Relaxed structures: Sc2Ni2O7

In Sc2Ni2O7, every O atom was replaced by S or Se. Each began in the structure of Sc2Ni2O7, and the atoms and the lattice relaxed within its symmetry.

Sc2Ni2S7 (Fd-3m), relaxed in PBEsol (GPAW):
{"group": "Fd-3m", "origin": 2, "cell": {"a": 11.415}, "sites": [["Ni", "16c", 0, 0, 0], ["S", "8b", 0.125, 0.125, 0.625], ["S", "48f", 0.0873, 0.375, 0.375], ["Sc", "16d", 0, 0, 0.5]]}

Sc2Ni2Se7 (Fd-3m), relaxed in PBEsol (GPAW):
{"group": "Fd-3m", "origin": 2, "cell": {"a": 12.043}, "sites": [["Ni", "16c", 0, 0, 0], ["Sc", "16d", 0, 0, 0.5], ["Se", "8b", 0.125, 0.125, 0.625], ["Se", "48f", 0.0885, 0.375, 0.375]]}
